Relaxed surfaces of Zr4ZnC2 (Cmcm)

Miller indices refer to the conventional cell with roughly a = 3.4 Å, b = 11.5 Å, c = 12.0 Å. A slab's termination, or an adsorbate's site, needn't be the most stable one. Unless it was free, the lattice is the bulk crystal's, which may come from another functional.

A (130) slab (20 C, 10 Zn and 40 Zr atoms), relaxed in r2SCAN:
70
Lattice="7.6359 0 0 0 11.8998 0 0 0 26.8335" pbc="T T F"
Zn 7.358 8.925 7.492
Zr 2.483 8.925 7.769
Zr 5.23 7.134 7.876
Zr 5.23 10.716 7.876
C 3.074 6.712 8.161
C 3.074 11.138 8.161
C 6.077 0.711 8.587
C 6.077 5.239 8.587
Zr 0.742 6.025 8.564
Zr 0.742 11.825 8.564
Zr 3.859 1.259 8.945
Zr 3.859 4.691 8.945
Zn 1.628 2.975 9.049
Zr 6.608 2.975 9.002
Zn 5.218 8.925 9.944
Zr 0.291 8.925 10.135
Zr 3.013 7.253 10.415
Zr 3.013 10.597 10.415
C 0.746 6.657 10.662
C 0.746 11.193 10.662
Zr 6.092 5.958 10.913
Zr 6.092 11.892 10.913
C 3.832 0.724 11.119
C 3.832 5.226 11.119
Zr 1.635 1.283 11.416
Zr 1.635 4.667 11.416
Zr 4.386 2.975 11.558
Zn 7.057 2.975 11.692
Zn 2.861 8.925 12.624
Zr 5.572 8.925 12.703
Zr 0.671 7.231 12.879
Zr 0.671 10.619 12.879
C 6.11 6.669 13.192
C 6.11 11.18 13.192
Zr 3.82 0 13.417
Zr 3.82 5.95 13.417
C 1.53 0.72 13.641
C 1.53 5.23 13.641
Zr 6.969 1.281 13.954
Zr 6.969 4.669 13.954
Zr 2.069 2.975 14.131
Zn 4.779 2.975 14.209
Zn 0.583 8.925 15.142
Zr 3.255 8.925 15.276
Zr 6.006 7.233 15.417
Zr 6.006 10.617 15.417
C 3.808 6.674 15.715
C 3.808 11.176 15.715
Zr 1.548 0.008 15.92
Zr 1.548 5.942 15.92
C 6.894 0.707 16.171
C 6.894 5.243 16.171
Zr 4.628 1.303 16.418
Zr 4.628 4.647 16.418
Zr 7.35 2.975 16.699
Zn 2.422 2.975 16.889
Zr 1.033 8.925 17.831
Zn 6.013 8.925 17.785
Zr 3.782 7.209 17.889
Zr 3.782 10.641 17.889
C 1.564 6.661 18.246
C 1.564 11.189 18.246
Zr 6.899 0.075 18.27
Zr 6.899 5.875 18.27
C 4.566 0.762 18.672
C 4.566 5.188 18.672
Zr 2.411 1.184 18.958
Zr 2.411 4.766 18.958
Zr 5.158 2.975 19.064
Zn 0.282 2.975 19.342

A (023) slab (32 C, 16 Zn and 64 Zr atoms), relaxed in r2SCAN:
112
Lattice="6.829 0 0 1.7073 20.743 0 0 0 27.9959" pbc="T T F"
Zr 1.704 17.386 7.878
Zr 3.414 2.144 7.978
Zr 6.829 2.217 8.018
Zr 3.324 20.255 8.017
Zr 6.919 20.255 8.016
Zr 6.829 6.242 8.475
Zr 3.414 6.264 8.458
C 1.704 7.644 8.816
C 5.125 7.642 8.817
Zn 1.748 4.024 9.025
Zn 5.081 4.024 9.024
Zn 1.695 14.603 8.962
C 3.295 18.235 9.026
C 6.946 18.237 9.027
C 3.414 0.29 9.196
Zn 5.131 14.616 9.192
C 6.828 0.397 9.303
Zr 3.416 9.227 9.332
Zr 6.828 9.22 9.327
C 1.707 10.896 9.497
C 5.122 10.909 9.485
Zr 3.403 12.394 9.729
Zr 6.84 12.385 9.722
Zr 5.121 18.938 10.146
Zr 3.298 16.291 10.436
Zr 6.944 16.301 10.448
Zr 1.707 19.143 10.418
Zr 1.712 1.229 10.771
Zr 5.116 1.23 10.769
Zr 1.703 6.843 11.087
Zr 5.126 6.844 11.085
Zr 6.829 4.144 11.229
Zr 3.414 4.156 11.244
Zr 5.115 10.767 11.749
Zr 1.714 10.766 11.76
C 3.411 12.269 12.028
C 6.832 12.259 12.01
C 3.415 2.067 12.229
C 6.829 2.069 12.24
Zn 3.416 8.584 12.279
Zn 6.828 8.596 12.286
Zr 1.703 13.914 12.359
Zr 5.125 13.896 12.357
C 1.705 4.998 12.52
C 5.124 4.997 12.52
Zn 3.528 19.219 12.464
Zn 6.715 19.211 12.468
C 3.412 15.585 12.663
C 6.831 15.599 12.679
Zr 5.115 17.044 13.019
Zr 1.715 17.096 13.052
Zr 1.703 2.922 13.497
Zr 5.126 2.922 13.496
Zr 6.827 0.167 13.644
Zr 3.417 0.219 13.695
Zr 3.415 5.866 14
Zr 6.829 5.862 13.996
Zr 6.827 11.51 14.301
Zr 3.417 11.562 14.352
Zr 1.711 8.807 14.499
Zr 5.118 8.807 14.5
Zr 3.407 15.376 14.944
Zr 6.836 15.428 14.977
C 1.71 16.887 15.333
C 5.12 16.872 15.317
C 1.71 6.731 15.476
C 5.12 6.731 15.476
Zn 1.594 13.253 15.532
Zn 5.235 13.261 15.528
Zr 3.418 18.558 15.637
Zr 6.826 18.576 15.639
Zn 3.416 3.132 15.71
Zn 6.828 3.145 15.717
C 3.415 9.66 15.756
C 6.829 9.661 15.767
C 1.711 20.202 15.968
C 5.119 20.213 15.986
Zr 1.701 0.962 16.236
Zr 5.129 0.961 16.247
Zr 3.415 7.584 16.767
Zr 6.829 7.573 16.752
Zr 1.712 4.886 16.909
Zr 5.117 4.885 16.911
Zr 1.702 10.499 17.225
Zr 5.128 10.498 17.226
Zr 5.007 16.171 17.548
Zr 3.415 13.328 17.578
Zr 1.824 16.18 17.56
Zr 6.83 13.533 17.85
Zr 1.719 20.078 18.267
Zr 5.111 20.087 18.273
C 1.707 0.832 18.499
C 5.122 0.819 18.511
Zr 3.416 2.508 18.669
Zr 6.828 2.501 18.663
C 3.415 11.332 18.693
C 6.83 11.439 18.799
Zn 6.819 17.855 18.803
Zn 1.667 7.705 18.971
Zn 5.163 7.704 18.972
C 1.827 14.237 18.97
C 5.005 14.235 18.968
Zn 3.426 17.869 19.034
C 1.711 4.085 19.18
C 5.118 4.087 19.179
Zr 3.414 5.486 19.521
Zr 6.83 5.465 19.538
Zr 3.414 9.512 19.978
Zr 6.83 9.584 20.018
Zr 1.798 12.217 19.978
Zr 5.032 12.216 19.979
Zr 3.418 15.085 20.118

A (001) slab (4 C, 2 Zn and 8 Zr atoms), relaxed in r2SCAN with the first 5 atoms held:
14
Lattice="3.4145 0 0 1.7073 5.6634 0 0 0 25.2009" pbc="T T F"
Zr 0 0 10.475
C 1.707 1.546 11.184
Zr 3.415 2.962 11.751
Zr 1.707 0.828 13.45
Zn 1.707 4.394 13.45
Zn 3.415 1.301 7.474
Zr 3.415 4.689 7.632
Zr 1.707 2.687 9.192
C 3.415 4.134 9.775
Zr 3.415 2.92 15.121
C 1.707 1.525 15.782
Zr 1.707 5.636 16.38
C 3.415 4.034 17.104
Zr 1.707 2.701 17.675

A (132) slab (20 C, 10 Zn and 40 Zr atoms), relaxed in r2SCAN:
70
Lattice="7.6359 0 0 -3.0553 12.9329 0 0 0 26.324" pbc="T T F"
Zr 2.052 8.92 7.648
Zn 3.909 0.637 8.141
Zr 1.254 0.806 8.068
C 0.029 9.441 8.193
C 0.745 2.835 8.484
Zr -0.125 4.828 8.542
Zr 6.132 2.169 8.579
C 5.355 4.298 8.644
Zr 5.301 9.824 8.681
Zr 3.04 3.572 8.764
Zn 2.07 6.465 8.821
C 2.987 10.394 8.935
Zr 4.744 6.469 9.078
Zr 0.835 10.948 9.52
Zr -0.047 7.992 9.882
Zr 3.558 12.413 10.029
C 5.329 8.388 10.312
Zn -1.418 12.387 10.374
Zr 3.889 1.138 10.839
C 6.09 1.761 10.76
Zr 0.734 2.524 10.887
Zr 3.028 8.943 10.858
C 3.035 3.275 10.959
Zr 5.288 3.913 10.966
Zn -0.127 5.567 11.172
C 0.759 9.541 11.342
Zr 2.558 5.547 11.355
Zr -1.442 9.92 11.855
Zr 5.272 6.991 12.184
Zn 3.982 11.418 12.588
C 3.065 7.411 12.671
Zr 1.291 11.413 12.659
Zr 1.63 0.112 13.134
C 3.83 0.764 13.082
Zr 6.111 1.507 13.162
C 0.756 2.251 13.242
Zr 2.955 2.903 13.19
Zr 0.765 7.974 13.162
Zr 0.239 4.535 13.665
Zn 5.184 4.53 13.736
C -1.535 8.537 13.653
Zr 3.894 8.957 14.14
Zr 2.972 6.028 14.469
C 0.771 6.406 14.982
Zr -1.028 10.401 14.97
Zn 1.657 10.381 15.152
Zr 3.852 0.491 15.437
Zr 3.878 12.035 15.358
C -1.505 12.673 15.365
Zr 0.696 1.877 15.485
Zr -1.498 7.005 15.466
C 6.131 1.254 15.564
Zn 2.948 3.561 15.95
C 3.837 7.56 16.012
Zr 5.608 3.535 16.295
Zr 1.577 7.956 16.442
Zr 0.695 4.999 16.804
Zr 4.422 9.479 17.246
C 6.179 5.554 17.389
Zn -0.54 9.483 17.503
Zr 3.865 6.124 17.643
Zr -1.51 12.376 17.561
Zr 6.089 0.845 17.745
C 3.811 11.649 17.68
C 3.841 0.18 17.84
Zr 1.655 11.12 17.782
C 1.501 6.506 18.131
Zn 0.676 2.377 18.183
Zr 3.331 2.209 18.256
Zr -0.522 7.028 18.676

A (011) slab (12 C, 6 Zn and 24 Zr atoms), relaxed in r2SCAN with the first 18 atoms held:
42
Lattice="3.4145 0 0 0 16.4287 0 0 0 27.4959" pbc="T T F"
Zr 1.707 6.286 11.602
Zn 0 0.469 11.657
Zr 1.707 14.681 11.791
Zr 0 8.988 11.977
C 1.707 4.052 12.134
C 0 6.852 13.019
Zr 1.707 1.916 13.176
Zr 0 12.652 13.362
Zn 1.707 10.435 13.496
Zr 0 4.618 13.551
C 1.707 14.039 13.997
Zr 1.707 7.404 14.628
Zr 0 15.619 14.628
C 1.707 0.77 15.258
Zr 0 10.191 15.704
Zn 1.707 4.374 15.759
Zr 0 2.157 15.894
Zr 1.707 12.893 16.079
Zr 0 2.263 7.539
Zr 1.707 4.906 7.953
C 0 0.203 8.279
C 1.707 2.902 8.883
Zr 0 14.503 9.097
Zr 1.707 8.849 9.293
Zn 0 6.512 9.366
Zr 1.707 0.707 9.54
C 0 10.153 9.888
Zr 0 3.52 10.549
Zr 1.707 11.718 10.577
C 0 13.281 11.099
C 0 7.944 16.249
Zr 0 5.852 17.243
C 1.707 10.795 17.175
Zr 1.707 0.149 17.5
Zr 1.707 8.513 17.708
Zn 0 14.21 17.801
C 0 1.571 18.072
Zr 1.707 3.166 18.539
Zr 0 11.313 18.471
C 0 4.675 19.352
Zr 1.707 5.948 19.902
Zn 0 8.601 19.939

A (023) slab (16 C, 8 Zn and 32 Zr atoms), relaxed in r2SCAN with the first 22 atoms held:
56
Lattice="3.4145 0 0 1.7073 20.743 0 0 0 27.6587" pbc="T T F"
Zr 1.707 10.758 11.719
C 3.415 12.243 12.068
C 3.415 2.085 12.217
Zn 3.415 8.611 12.29
Zr 1.707 13.916 12.373
C 1.707 5.005 12.53
Zn 3.415 19.222 12.457
C 3.415 15.59 12.679
Zr 1.707 17.075 13.028
Zr 1.707 2.92 13.494
Zr 3.415 0.197 13.661
Zr 3.415 5.864 13.998
Zr 3.415 11.531 14.335
Zr 1.707 8.809 14.502
Zr 3.415 15.397 14.968
C 1.707 16.882 15.317
C 1.707 6.724 15.466
Zn 1.707 13.25 15.539
Zr 3.415 18.555 15.622
Zn 3.415 3.117 15.706
C 3.415 9.644 15.779
C 1.707 20.228 15.928
Zr 1.707 17.314 7.877
Zr 3.415 2.228 7.98
Zr 3.415 20.281 7.981
Zr 3.415 6.275 8.463
C 1.707 7.662 8.812
Zn 1.707 4.056 9.027
Zn 1.707 14.658 9.039
C 3.415 18.18 8.952
C 3.415 0.398 9.227
Zr 3.415 9.246 9.315
C 1.707 10.925 9.476
Zr 3.415 12.415 9.75
Zr 1.707 19.103 10.272
Zr 3.415 16.292 10.458
Zr 1.707 1.243 10.738
Zr 1.707 6.861 11.085
Zr 3.415 4.163 11.237
Zr 1.707 0.97 16.215
Zr 3.415 7.562 16.761
Zr 1.707 4.878 16.896
Zr 1.707 10.446 17.239
Zr 1.707 16.063 17.624
Zr 3.415 13.361 17.668
Zr 1.707 20.142 18.249
C 1.707 0.872 18.49
Zr 3.415 2.532 18.657
Zn 3.415 17.972 18.696
C 3.415 11.359 18.757
C 1.707 14.076 18.8
Zn 1.707 7.762 18.981
C 1.707 4.117 19.17
Zr 3.415 5.501 19.52
Zr 1.707 12.257 19.957
Zr 3.415 9.589 20.063

A (013) slab (24 C, 12 Zn and 48 Zr atoms), relaxed in r2SCAN with the first 33 atoms held:
84
Lattice="3.4145 0 0 0 36.0038 0 0 0 26.0264" pbc="T T F"
Zr 0 3.177 10.893
Zn 0 21.596 11.039
Zr 0 17.04 11.244
Zr 0 35.288 11.33
C 1.707 33.764 11.397
Zr 1.707 14.069 11.555
Zr 0 32.071 11.555
C 1.707 30.377 11.714
Zr 0 28.853 11.78
Zr 0 11.098 11.867
Zn 0 6.542 12.071
C 1.707 18.189 12.247
Zr 0 24.961 12.218
C 0 15.294 12.736
Zr 1.707 8.522 12.765
Zn 1.707 26.941 12.911
Zr 1.707 22.385 13.116
Zr 1.707 4.63 13.202
C 0 3.106 13.269
Zr 1.707 1.412 13.427
Zr 0 19.414 13.427
C 0 35.722 13.586
Zr 1.707 16.443 13.739
Zr 1.707 34.198 13.652
Zn 1.707 11.887 13.943
C 0 23.534 14.118
Zr 1.707 30.306 14.089
Zr 0 13.867 14.637
C 1.707 20.639 14.608
Zn 0 32.286 14.783
Zr 0 27.73 14.987
C 1.707 8.451 15.14
Zr 0 9.975 15.074
Zr 0 6.33 7.546
Zr 0 24.566 7.617
C 1.707 23.137 7.724
Zn 0 31.907 7.937
Zr 0 0.116 8
Zr 0 18.337 8.005
C 1.707 19.781 7.968
Zr 1.707 3.382 8.076
Zr 0 21.417 8.064
C 1.707 7.418 8.494
Zr 0 14.266 8.645
C 0 4.561 8.952
Zn 1.707 16.33 9.132
Zr 1.707 33.762 9.105
Zr 1.707 11.681 9.356
Zr 1.707 29.994 9.431
C 0 28.478 9.565
Zr 1.707 26.764 9.706
Zr 0 8.645 9.767
C 0 25.095 9.792
Zn 1.707 1.143 9.997
Zr 1.707 5.726 10.036
Zr 1.707 23.565 9.968
C 0 12.823 10.341
Zr 1.707 19.587 10.376
C 1.707 9.924 10.796
Zr 1.707 24.765 15.212
Zr 0 6.781 15.279
Zr 0 3.507 15.542
C 1.707 5.044 15.453
Zr 0 21.822 15.657
Zr 0 0.169 15.797
Zn 0 17.2 15.843
C 0 34.058 15.77
C 1.707 28.726 16.076
C 1.707 31.488 16.186
Zr 1.707 19.276 16.36
C 0 25.952 16.461
Zr 0 30.163 16.819
Zr 1.707 33.414 16.926
Zr 1.707 12.095 16.981
C 0 13.756 17.031
Zr 1.707 15.191 16.978
Zn 1.707 1.913 17.313
C 0 10.441 17.279
Zr 1.707 8.941 17.421
Zr 1.707 27.002 17.489
Zr 1.707 4.951 17.671
Zn 1.707 22.013 17.904
Zr 0 24.381 18.04
Zn 0 6.919 18.418

A (045) slab (24 C, 12 Zn and 48 Zr atoms), relaxed in r2SCAN with the first 34 atoms held:
84
Lattice="3.4145 0 0 1.7073 36.9903 0 0 0 27.0107" pbc="T T F"
C 1.707 4.116 11.446
Zn 3.415 7.729 11.524
C 3.415 11.366 11.621
Zr 1.707 24.059 11.923
Zr 3.415 26.786 11.996
Zr 1.707 13.006 12.073
Zr 1.707 1.954 12.223
Zr 1.707 36.217 12.15
C 3.415 14.646 12.525
Zn 3.415 18.284 12.622
C 1.707 21.897 12.7
Zr 3.415 4.843 12.984
Zr 1.707 16.095 13.002
Zr 3.415 30.581 12.966
C 3.415 24.779 13.268
Zn 1.707 28.392 13.346
C 1.707 32.029 13.443
Zr 1.707 7.731 13.745
Zr 3.415 10.458 13.818
Zr 3.415 33.669 13.895
Zr 1.707 19.89 13.972
Zr 3.415 22.617 14.045
C 1.707 35.309 14.347
Zn 3.415 1.957 14.444
C 1.707 5.57 14.522
Zr 3.415 14.253 14.788
Zr 1.707 25.506 14.806
Zr 3.415 36.758 14.824
C 3.415 8.451 15.09
Zn 1.707 12.064 15.167
C 1.707 15.702 15.265
Zr 3.415 28.394 15.567
Zr 1.707 31.121 15.64
Zr 3.415 17.342 15.717
Zr 3.414 5.702 7.591
Zn 1.707 3.07 7.843
Zr 1.708 16.78 7.898
C 1.707 7.027 8.003
Zr 3.415 19.735 8.262
Zr 1.707 22.413 8.496
Zr 3.415 8.612 8.653
Zn 1.707 14.022 8.818
C 1.707 10.238 8.948
C 3.415 17.553 9.041
Zr 3.415 11.718 9.344
Zr 1.707 26.41 9.341
Zr 1.707 0.534 9.592
C 1.707 20.479 9.58
Zn 3.414 24.143 9.703
C 3.415 27.766 9.796
Zr 3.414 3.396 10.05
Zr 1.707 6.086 10.225
Zr 3.415 15.534 10.374
Zr 1.707 18.356 10.439
Zr 1.707 29.305 10.425
Zn 3.414 34.733 10.589
C 3.414 30.958 10.74
C 3.414 1.185 10.828
Zr 1.707 9.918 11.196
Zr 3.414 21.19 11.153
Zr 1.707 32.409 11.156
Zr 1.707 3.601 15.786
Zr 3.415 6.297 15.892
C 1.707 18.956 16.199
Zn 1.707 22.636 16.294
C 3.415 26.269 16.394
Zr 1.707 9.164 16.611
Zr 3.414 20.336 16.629
C 1.707 28.991 16.743
Zr 1.707 35.002 16.676
Zn 3.414 32.83 17.009
C 3.414 36.451 17.061
Zr 3.414 12.077 17.298
Zr 3.413 1.111 17.353
Zr 1.707 14.747 17.433
Zr 3.415 24.379 17.526
Zr 1.707 27.043 17.697
C 1.707 2.657 17.99
Zn 1.707 6.33 18.13
C 3.414 9.971 18.194
Zr 3.414 4.011 18.448
C 1.707 12.722 18.494
Zr 3.415 8.085 19.344
Zr 1.707 10.757 19.46

A (111) slab (32 C, 16 Zn and 64 Zr atoms), relaxed in r2SCAN:
112
Lattice="11.8303 0 0 0.9855 12.3407 0 0 0 27.6096" pbc="T T F"
Zr 11.793 0.004 7.843
Zr 2.861 4.912 7.998
Zr 8.861 4.948 7.989
Zr 9.962 10.821 8.087
Zr 3.988 11.071 8.086
C 1.926 6.742 8.374
C 7.828 6.718 8.384
Zn 1.091 2.799 8.508
Zr 1.457 8.941 8.476
Zn 7.031 3.044 8.642
Zr 7.316 8.871 8.571
C 9.892 0.286 8.861
C 3.804 0.383 9.033
C 8.135 10.95 9.216
Zr 5.964 5.785 9.302
Zr 11.885 5.807 9.319
Zn 4.69 8.725 9.311
C 2.013 11.143 9.297
Zn 10.714 8.609 9.402
Zr 4.52 2.445 9.529
Zr 10.466 2.485 9.622
C 3.929 4.786 9.917
C 9.872 4.787 9.931
Zr 7.986 0.545 10.082
Zr 2.023 0.632 10.263
Zr 2.898 6.802 10.372
Zr 8.802 6.782 10.382
Zr 11.851 11.446 10.725
Zr 5.912 11.468 10.67
Zr 2.092 3.888 11.034
Zr 8.01 3.883 11.052
Zr 2.875 10.014 11.129
Zr 8.802 9.978 11.15
C 0.967 5.897 11.322
C 6.873 5.893 11.326
Zr 6.193 8.16 11.624
Zn 6.13 1.92 11.697
Zr 12.124 8.153 11.672
Zn 0.166 1.959 11.801
C 3.973 11.852 12.007
C 9.845 11.851 11.956
Zr 4.917 4.864 12.245
Zr 10.834 4.86 12.258
C 0.992 10.23 12.485
C 6.908 10.233 12.46
Zr 9.512 1.644 12.693
Zr 3.654 1.674 12.74
Zn 3.755 7.862 12.782
Zn 9.649 7.864 12.759
C 2.952 3.877 13.171
C 8.861 3.877 13.182
Zr 2.111 12.064 13.309
Zr 8.014 12.064 13.284
Zr 1.856 5.876 13.406
Zr 7.777 5.88 13.415
Zr 4.939 10.612 13.798
Zr 10.836 10.606 13.812
Zr 1.103 3 14.203
Zr 7.012 2.996 14.195
Zr 1.833 9.154 14.301
Zr 7.76 9.154 14.326
C 5.928 4.999 14.427
C 11.837 5 14.439
Zn 11.034 1.015 14.828
Zn 5.139 1.013 14.85
Zr 5.277 7.233 14.917
Zr 11.135 7.202 14.87
C 2.952 10.987 15.124
C 8.867 10.984 15.15
Zr 3.955 4.017 15.352
Zr 9.872 4.013 15.364
C 11.801 9.365 15.602
C 5.93 9.366 15.654
Zn 2.792 6.917 15.809
Zr 2.664 0.724 15.937
Zn 8.658 6.956 15.913
Zr 8.596 0.716 15.985
C 1.992 2.979 16.288
C 7.915 2.984 16.284
Zr 1.07 11.203 16.481
Zr 6.972 11.239 16.459
Zr 0.867 4.988 16.576
Zr 6.779 4.994 16.558
Zr 9.862 9.749 16.939
Zr 3.924 9.771 16.884
Zr 5.987 2.094 17.228
Zr 11.891 2.075 17.238
Zr 0.935 8.245 17.347
Zr 6.803 8.331 17.528
C 4.917 4.09 17.679
C 10.86 4.09 17.692
Zr 4.323 6.391 17.988
Zr 10.269 6.431 18.081
Zn 4.075 0.267 18.208
Zn 10.099 0.152 18.298
Zr 2.904 3.07 18.291
Zr 8.825 3.092 18.308
C 1.931 10.074 18.313
C 7.639 10.267 18.394
C 10.985 8.493 18.577
C 4.897 8.59 18.748
Zr 7.473 0.006 19.039
Zn 7.758 5.833 18.967
Zn 1.868 6.078 19.101
Zr 2.487 12.276 19.134
C 1.032 2.134 19.236
C 6.961 2.158 19.225
Zr 11.787 10.146 19.524
Zr 5.813 10.396 19.523
Zr 5.928 3.928 19.621
Zr 11.928 3.964 19.611
Zr 2.996 8.872 19.767

A (116) slab (28 C, 14 Zn and 56 Zr atoms), relaxed in r2SCAN:
98
Lattice="5.9151 0 0 -0.002 22.9426 0 0 0 26.4895" pbc="T T F"
Zr 0.841 15.51 7.562
Zn 2.535 22.792 7.58
Zr 4.331 8.46 7.918
Zr 3.881 16.932 8.332
Zr 3.258 3.013 8.426
C 2.719 7.25 8.351
Zr 5.185 0.436 8.53
C 4.996 4.342 8.464
Zr 0.925 5.815 8.493
Zn 0.434 10.369 8.523
Zr 3.06 11.439 8.47
Zr 0.904 18.381 8.517
C 4.839 15.006 8.573
Zn 0.848 21.166 8.871
Zr 5.842 13.045 9.178
C 1.89 16.482 9.269
Zr 3.847 5.798 9.623
C 2.039 4.413 9.782
C 2.077 19.545 9.777
Zr 3.821 20.75 9.801
Zr 2.87 14.414 9.895
C 4.086 1.727 9.986
Zr 2.151 8.691 9.979
Zr 2.171 0.472 10.135
Zr 0.096 3.109 10.074
C 3.925 12.303 10.262
Zn 5.628 7.69 10.427
Zr 0.043 15.839 10.472
Zn 5.137 18.507 10.74
Zr 4.778 10.276 10.87
C 0.903 13.805 11.075
Zr 2.507 17.764 11.189
Zr 2.923 3.03 11.524
Zr 1.926 11.721 11.582
C 3.007 21.879 11.636
C 1.074 1.7 11.726
Zr 1.355 5.811 11.735
Zr 1.114 20.553 11.656
Zr 4.993 0.367 11.76
C 2.937 9.597 12.032
Zr 4.974 13.094 12.15
Zn 4.736 5.007 12.219
Zn 4.043 15.802 12.471
Zr 3.832 7.585 12.6
C 5.889 11.079 12.768
Zr 1.603 14.819 13.056
C 1.926 19.049 13.139
Zr 1.927 0.224 13.192
Zr 0.986 8.967 13.245
Zr 3.942 20.439 13.245
Zr 0.044 17.71 13.297
Zr 0.368 3.116 13.434
C 0.043 21.829 13.351
C 1.997 6.856 13.722
Zr 4.054 10.349 13.89
Zn 3.843 2.132 14.019
Zr 2.912 4.841 14.34
Zn 3.15 12.928 14.27
C 4.949 8.337 14.458
Zr 2.893 17.568 14.729
Zr 0.616 12.123 14.754
C 0.897 16.235 14.763
Zr 0.855 20.324 14.834
Zr 0.045 6.214 14.907
C 4.878 18.998 14.854
Zr 4.964 14.905 14.966
Zr 5.379 0.171 15.301
C 1.068 4.129 15.415
Zr 3.108 7.658 15.619
Zn 2.748 22.37 15.749
Zr 1.928 2.095 16.017
Zn 2.258 10.245 16.063
C 3.961 5.632 16.227
Zr 1.875 14.826 16.416
Zr 5.715 17.462 16.355
Zr 5.735 9.244 16.51
C 3.8 16.207 16.504
Zr 5.017 3.52 16.594
C 5.848 13.521 16.707
Zr 4.063 20.127 16.688
C 5.807 21.333 16.712
Zr 4.039 12.136 16.867
C 0.081 1.452 17.22
Zr 2.044 4.89 17.312
Zn 1.121 19.711 17.618
C 3.047 2.929 17.916
Zr 4.826 6.495 18.019
Zn 1.537 7.565 17.966
Zr 1.046 12.119 17.997
C 2.89 13.593 18.025
Zr 2.701 17.499 17.959
Zr 1.065 22.496 17.972
C 5.167 10.685 18.139
Zr 4.628 14.921 18.063
Zr 4.005 1.002 18.157
Zr 3.556 9.475 18.572
Zr 1.13 2.425 18.928
Zn 5.349 18.085 18.91

A (021) slab (12 C, 6 Zn and 24 Zr atoms), relaxed in r2SCAN with the first 19 atoms held:
42
Lattice="3.4145 0 0 1.7073 13.1788 0 0 0 30.0428" pbc="T T F"
Zr 1.707 4.859 12.315
Zn 1.707 0.293 12.614
Zr 3.415 10.24 12.746
Zn 3.415 7.008 12.877
Zr 3.415 2.442 13.176
C 1.707 3.563 14.211
C 1.707 10.264 14.447
Zr 1.707 12.553 14.636
Zr 1.707 7.91 14.772
Zr 3.415 4.868 15.303
Zr 1.707 1.825 15.833
Zr 3.415 10.361 15.969
C 3.415 12.65 16.159
C 1.707 6.173 16.394
Zr 3.415 7.293 17.429
Zn 3.415 2.727 17.728
Zr 1.707 12.674 17.859
Zn 1.707 9.442 17.991
Zr 1.707 4.876 18.29
Zn 1.707 10.766 7.33
Zn 1.707 4.759 7.685
Zr 1.707 7.752 7.919
Zr 1.707 0.071 8.136
C 3.415 1.087 9.073
C 3.415 7.842 9.312
Zr 3.415 10.175 9.483
Zr 3.415 5.484 9.691
Zr 1.707 2.476 10.159
Zr 1.707 12.585 10.739
Zr 1.707 7.984 10.906
C 1.707 10.274 11.035
C 3.415 3.717 11.24
C 3.415 5.992 19.387
Zr 1.707 1.823 19.687
C 3.415 12.703 19.673
Zr 3.415 10.393 19.902
Zr 1.707 7.309 20.344
Zr 3.415 4.187 20.911
C 3.415 1.93 21.029
Zr 1.707 12.867 21.126
C 3.415 8.586 21.519
Zr 1.707 9.646 22.378

A (012) slab (16 C, 8 Zn and 32 Zr atoms), relaxed in r2SCAN with the first 18 atoms held:
56
Lattice="3.4145 0 0 0 25.5889 0 0 0 26.3049" pbc="T T F"
Zn 0 9.768 11.109
C 1.707 6.222 11.805
C 0 3.286 11.866
Zn 1.707 25.328 12.562
Zr 0 12.925 12.767
Zr 0 16.839 12.904
Zr 1.707 4.276 13.026
C 1.707 18.356 13.062
Zr 0 7.261 13.152
Zr 0 20.055 13.152
C 1.707 21.754 13.243
Zr 1.707 10.245 13.279
Zr 0 23.271 13.4
Zr 0 1.596 13.538
Zn 1.707 14.782 13.743
C 0 11.236 14.439
C 1.707 8.299 14.5
Zn 0 4.753 15.196
Zr 0 2.804 7.622
Zr 0 6.963 7.634
C 1.707 8.395 7.804
C 1.707 11.751 8.046
Zr 1.707 0.163 8.055
Zr 0 10.004 8.131
Zr 0 13.176 8.153
Zn 1.707 4.777 8.435
C 0 1.204 9.136
C 1.707 24.088 9.43
Zn 0 20.274 9.942
Zr 1.707 7.873 10.16
Zr 1.707 11.845 10.334
C 0 13.377 10.382
Zr 1.707 2.299 10.518
Zr 0 24.938 10.462
Zr 0 5.229 10.626
Zr 1.707 15.023 10.566
C 0 16.715 10.66
Zr 1.707 18.212 10.731
Zr 1.707 22.257 10.87
Zr 1.707 17.941 15.346
Zr 1.707 21.883 15.56
Zr 1.707 25.081 15.62
Zr 0 9.31 15.681
Zr 1.707 12.285 15.747
C 0 23.398 15.656
C 0 1.137 15.894
Zr 0 15.182 15.89
Zr 1.707 2.566 16.038
Zr 1.707 6.728 16.062
Zn 0 19.737 16.549
C 1.707 16.256 17.092
C 0 13.274 17.155
Zn 1.707 9.483 17.881
Zr 0 17.246 18.047
Zr 1.707 14.259 18.299
Zr 0 11.619 18.619
